Relaxed structures from a DFT study of gaseous BHI2; name: diiodoborane

They can include metastable forms and fragments. An ion may have rearranged or come apart. Learned potentials proposed many of the starting structures.

The neutral form of BHI2 (1 B, 1 H and 2 I atoms, singlet), relaxed in ωB97X-D3(BJ):
4
pbc="F F F"
B -0.079 0.067 -0.191
H -0.507 0.441 -1.23
I -1.378 -0.154 1.435
I 1.964 -0.354 -0.014

The cation of BHI2 (1 B, 1 H and 2 I atoms, charge +1, doublet), relaxed in ωB97X-D3(BJ):
4
pbc="F F F"
B -0.169 -0.048 -0.358
H -0.666 -0.19 -1.415
I -1.007 0.282 1.535
I 1.841 -0.044 0.238

The anion of BHI2 (1 B, 1 H and 2 I atoms, charge -1, doublet), relaxed in ωB97X-D3(BJ):
4
pbc="F F F"
B -0.161 -0.221 -0.371
H -0.454 0.637 -1.153
I -1.403 -0.146 1.471
I 2.019 -0.27 0.053
